Relaxed structures: I4/mmm Ba2HfS4(001) on Fd-3m Si(111)

5 cells of Ba2HfS4(001) on 9 of Si(111), with [1-10] along [1-21]; the film is strained by −0.7% and −4.4% in the plane and +1.6% along its normal. The learned potential PET-MAD placed the film on the substrate, for up to three pairs of terminations. DFT then relaxed up to 6 Å on each side of the interface, with the rest of the substrate held and the rest of the film rigid, and the same atoms of each slab alone.

The interface (30 Ba, 9 H, 15 Hf, 60 S and 144 Si atoms), relaxed in r2SCAN+rVV10:
258
Lattice="0 6.6516 0 -17.2813 -3.3258 0 0 0 61.44" pbc="T T F"
H -17.27 -3.32 6.638
H -15.35 0.006 6.638
H -11.509 0.006 6.638
H -7.669 0.006 6.638
H -3.829 0.006 6.638
H -13.43 3.332 6.638
H -9.589 3.332 6.638
H -5.749 3.332 6.638
H -1.909 3.332 6.638
Si -17.273 -3.322 8.131
Si -15.352 0.004 8.131
Si -11.512 0.004 8.131
Si -7.672 0.004 8.131
Si -3.832 0.004 8.131
Si -13.432 3.33 8.131
Si -9.592 3.33 8.131
Si -5.752 3.33 8.131
Si -1.911 3.33 8.131
Si -15.354 -2.215 8.887
Si -11.513 -2.215 8.887
Si -17.274 1.111 8.887
Si -13.433 1.111 8.887
Si -9.593 1.111 8.887
Si -5.753 1.111 8.887
Si -1.912 1.111 8.887
Si -7.673 4.437 8.887
Si -3.833 4.437 8.887
Si -15.352 -2.214 11.236
Si -11.512 -2.214 11.236
Si -17.272 1.112 11.236
Si -13.432 1.112 11.236
Si -9.591 1.112 11.236
Si -5.751 1.112 11.236
Si -1.911 1.112 11.236
Si -7.671 4.438 11.236
Si -3.831 4.438 11.236
Si -17.272 -1.106 12.016
Si -13.431 -1.106 12.016
Si -9.591 -1.106 12.016
Si -5.751 -1.106 12.016
Si -15.352 2.22 12.016
Si -11.511 2.22 12.016
Si -7.671 2.22 12.016
Si -3.831 2.22 12.016
Si -1.911 5.546 12.016
Si -13.441 -1.109 14.363
Si -9.601 -1.109 14.363
Si -5.76 -1.109 14.363
Si -15.361 2.217 14.363
Si -11.521 2.217 14.363
Si -7.681 2.217 14.363
Si -3.84 2.217 14.363
Si 0 2.217 14.363
Si -1.92 5.543 14.363
Si -15.361 0 15.147
Si -11.521 0 15.147
Si -7.681 0 15.147
Si -3.84 0 15.147
Si 0 0 15.147
Si -13.441 3.326 15.147
Si -9.601 3.326 15.147
Si -5.76 3.326 15.147
Si -1.92 3.326 15.147
Si -15.361 0 17.498
Si -11.521 0 17.498
Si -7.681 0 17.498
Si -3.84 0 17.498
Si 0 0 17.498
Si -13.441 3.326 17.498
Si -9.601 3.326 17.498
Si -5.76 3.326 17.498
Si -1.92 3.326 17.498
Si -15.361 -2.217 18.282
Si -11.521 -2.217 18.282
Si -13.441 1.109 18.282
Si -9.601 1.109 18.282
Si -5.76 1.109 18.282
Si -1.92 1.109 18.282
Si -7.681 4.434 18.282
Si -3.84 4.434 18.282
Si 0 4.434 18.282
Si -15.361 -2.217 20.634
Si -11.521 -2.217 20.634
Si -13.441 1.109 20.634
Si -9.601 1.109 20.634
Si -5.76 1.109 20.634
Si -1.92 1.109 20.634
Si -7.681 4.434 20.634
Si -3.84 4.434 20.634
Si 0 4.434 20.634
Si -13.441 -1.109 21.418
Si -9.601 -1.109 21.418
Si -5.76 -1.109 21.418
Si -15.361 2.217 21.418
Si -11.521 2.217 21.418
Si -7.681 2.217 21.418
Si -3.84 2.217 21.418
Si 0 2.217 21.418
Si -1.92 5.543 21.418
Si -13.441 -1.109 23.77
Si -9.601 -1.109 23.77
Si -5.76 -1.109 23.77
Si -15.361 2.217 23.77
Si -11.521 2.217 23.77
Si -7.681 2.217 23.77
Si -3.84 2.217 23.77
Si 0 2.217 23.77
Si -1.92 5.543 23.77
Si -15.361 0 24.553
Si -11.521 0 24.553
Si -7.681 0 24.553
Si -3.84 0 24.553
Si 0 0 24.553
Si -13.441 3.326 24.553
Si -9.601 3.326 24.553
Si -5.76 3.326 24.553
Si -1.92 3.326 24.553
Si -15.342 0.015 26.928
Si -11.519 -0.017 26.905
Si -7.663 0.016 26.907
Si -3.848 -0.014 26.908
Si -0.003 0.02 26.916
Si -13.439 3.311 26.908
Si -9.625 3.341 26.908
Si -5.769 3.309 26.905
Si -1.945 3.341 26.928
Si -9.603 1.114 27.639
Si -7.686 4.44 27.637
Si -15.346 -2.215 27.668
Si -11.556 -2.221 27.73
Si -13.407 1.107 27.738
Si -5.733 1.104 27.728
Si -1.942 1.111 27.669
Si -3.881 4.433 27.738
Si -0.003 4.452 27.671
Si -15.391 -2.207 30.023
Si -9.561 1.083 29.967
Si -1.903 1.12 30.024
Si -7.734 4.41 29.965
Si -0.006 4.404 30.043
Si -11.509 -2.189 30.108
Si -13.388 1.122 30.138
Si -5.785 1.137 30.106
Si -3.908 4.448 30.139
Si -15.379 2.217 30.685
Si -1.915 5.543 30.682
Si -9.567 -1.088 30.785
Si -7.727 2.239 30.782
Si -0.006 2.212 30.791
Si -13.495 -1.119 30.908
Si -5.911 -1.093 30.884
Si -11.386 2.232 30.884
Si -3.802 2.206 30.908
S -6.339 -1.105 33.041
S -10.965 2.221 33.043
S -13.816 -1.124 33.114
S -3.489 2.201 33.115
S -0.015 5.575 33.6
Ba -10.606 -1.11 33.766
Ba -14.02 2.213 33.755
Ba -6.705 2.216 33.768
Ba -3.288 5.539 33.753
Ba -0.015 2.23 33.941
S -8.66 0.554 35.836
S -8.651 3.881 35.831
S -12.105 0.577 36.048
Hf -0.015 5.554 36.039
S -15.528 -2.752 36.111
S -5.21 0.548 36.059
S -15.53 0.55 36.107
S -1.783 0.574 36.112
S -12.1 3.877 36.062
S -5.206 3.9 36.051
S -1.781 3.876 36.106
Hf -13.826 -1.102 36.327
Hf -6.935 -1.104 36.303
Hf -10.376 2.223 36.302
Hf -3.485 2.223 36.327
Ba -10.382 -1.1 38.425
Ba -13.838 2.226 38.425
Ba -6.926 2.226 38.425
Ba -0.013 2.226 38.425
Ba -3.47 5.551 38.425
S -13.841 -1.102 38.716
S -6.929 -1.102 38.716
S -10.385 2.224 38.716
S -3.473 2.224 38.716
S -0.016 5.55 38.716
S -10.385 -1.103 41.533
S -13.841 2.223 41.533
S -6.928 2.223 41.533
S -0.016 2.223 41.533
S -3.472 5.548 41.533
Ba -13.84 -1.1 41.824
Ba -6.927 -1.1 41.824
Ba -10.383 2.225 41.824
Ba -3.471 2.225 41.824
Ba -0.015 5.551 41.824
S -15.568 -2.763 44.121
Hf -10.384 -1.099 44.124
S -15.568 0.563 44.122
S -12.112 0.563 44.121
S -8.655 0.563 44.122
S -5.199 0.563 44.121
S -1.743 0.563 44.122
Hf -13.84 2.226 44.124
Hf -6.927 2.226 44.124
Hf -0.015 2.226 44.124
S -12.111 3.889 44.122
S -8.656 3.889 44.121
S -5.199 3.889 44.122
S -1.743 3.889 44.121
Hf -3.471 5.552 44.124
Ba -13.838 -1.1 46.421
Ba -6.926 -1.1 46.421
Ba -10.382 2.226 46.421
Ba -3.47 2.226 46.421
Ba -0.013 5.551 46.421
S -10.385 -1.102 46.712
S -13.841 2.224 46.712
S -6.929 2.224 46.712
S -0.016 2.224 46.712
S -3.473 5.55 46.712
S -13.841 -1.103 49.529
S -6.928 -1.103 49.529
S -10.385 2.223 49.529
S -3.472 2.223 49.529
S -0.016 5.548 49.529
Ba -10.383 -1.1 49.82
Ba -13.84 2.225 49.82
Ba -6.927 2.225 49.82
Ba -0.015 2.225 49.82
Ba -3.471 5.551 49.82
S -15.565 -2.767 52.109
S -15.571 0.556 52.107
S -12.109 0.559 52.109
S -8.659 0.556 52.107
S -5.197 0.558 52.109
S -1.746 0.556 52.107
S -12.115 3.882 52.107
S -8.653 3.884 52.109
S -5.202 3.882 52.107
S -1.74 3.884 52.109
Hf -13.838 -1.102 52.15
Hf -6.926 -1.102 52.15
Hf -10.382 2.224 52.15
Hf -3.469 2.224 52.15
Hf -0.013 5.55 52.15
Ba -10.381 -1.105 54.315
Ba -13.837 2.221 54.315
Ba -6.924 2.221 54.315
Ba -0.012 2.221 54.315
Ba -3.468 5.547 54.315
S -13.839 -1.104 54.702
S -6.927 -1.104 54.702
S -10.383 2.221 54.702
S -3.471 2.221 54.702
S -0.014 5.547 54.702

The strained slab of I4/mmm Ba2HfS4(001) alone (30 Ba, 15 Hf and 60 S atoms), relaxed in r2SCAN+rVV10:
105
Lattice="0 6.6516 0 -17.2813 -3.3258 0 0 0 34.56" pbc="T T F"
S -13.853 -1.099 6.667
S -6.931 -1.082 6.707
S -10.395 2.208 6.689
S -3.478 2.207 6.699
S -0.013 5.559 6.673
Ba -13.82 2.225 6.878
Ba -0.074 2.228 6.907
Ba -10.306 -1.097 6.985
Ba -3.542 5.567 7.033
Ba -6.91 2.19 7.088
Hf -13.864 -1.105 9.226
S -15.876 0.235 9.249
Hf -17.266 2.218 9.236
S -15.258 3.562 9.247
Hf -6.944 -1.118 9.288
S -8.802 0.436 9.302
S -5.134 0.498 9.318
S -12.41 0.843 9.256
S -1.497 0.797 9.27
Hf -10.438 2.237 9.258
Hf -3.437 2.239 9.274
S -8.556 3.748 9.289
S -5.254 3.821 9.295
S -1.948 4.135 9.278
S -11.867 4.183 9.265
Ba -10.388 -1.1 11.611
Ba -13.844 2.226 11.611
Ba -6.931 2.226 11.611
Ba -0.019 2.226 11.611
Ba -3.475 5.551 11.611
S -13.847 -1.102 11.902
S -6.934 -1.102 11.902
S -10.391 2.224 11.902
S -3.478 2.224 11.902
S -0.022 5.55 11.902
S -10.39 -1.103 14.719
S -13.847 2.223 14.719
S -6.934 2.223 14.719
S -0.022 2.223 14.719
S -3.478 5.548 14.719
Ba -13.845 -1.1 15.01
Ba -6.933 -1.1 15.01
Ba -10.389 2.225 15.01
Ba -3.477 2.225 15.01
Ba -0.02 5.551 15.01
S -15.574 -2.763 17.307
Hf -10.389 -1.099 17.31
S -15.573 0.563 17.308
S -12.118 0.563 17.307
S -8.661 0.563 17.308
S -5.205 0.563 17.307
S -1.748 0.563 17.308
Hf -13.845 2.226 17.31
Hf -6.933 2.226 17.31
Hf -0.02 2.226 17.31
S -12.117 3.889 17.308
S -8.661 3.889 17.307
S -5.205 3.889 17.308
S -1.749 3.889 17.307
Hf -3.477 5.552 17.31
Ba -13.844 -1.1 19.607
Ba -6.931 -1.1 19.607
Ba -10.388 2.226 19.607
Ba -3.475 2.226 19.607
Ba -0.019 5.551 19.607
S -10.391 -1.102 19.898
S -13.847 2.224 19.898
S -6.934 2.224 19.898
S -0.022 2.224 19.898
S -3.478 5.55 19.898
S -13.847 -1.103 22.715
S -6.934 -1.103 22.715
S -10.39 2.223 22.715
S -3.478 2.223 22.715
S -0.022 5.548 22.715
Ba -10.389 -1.1 23.006
Ba -13.845 2.225 23.006
Ba -6.933 2.225 23.006
Ba -0.02 2.225 23.006
Ba -3.477 5.551 23.006
S -15.571 -2.767 25.295
Hf -13.844 -1.102 25.336
Hf -6.931 -1.102 25.336
S -15.577 0.556 25.293
S -12.115 0.559 25.295
S -8.664 0.556 25.293
S -5.202 0.558 25.295
S -1.752 0.556 25.293
Hf -10.387 2.224 25.336
Hf -3.475 2.224 25.336
S -12.12 3.882 25.293
S -8.658 3.884 25.295
S -5.208 3.882 25.293
S -1.746 3.884 25.295
Hf -0.019 5.55 25.336
Ba -10.386 -1.105 27.501
Ba -13.842 2.221 27.501
Ba -6.93 2.221 27.501
Ba -0.018 2.221 27.501
Ba -3.474 5.547 27.501
S -13.845 -1.104 27.888
S -6.933 -1.104 27.888
S -10.389 2.222 27.888
S -3.476 2.221 27.888
S -0.02 5.547 27.888
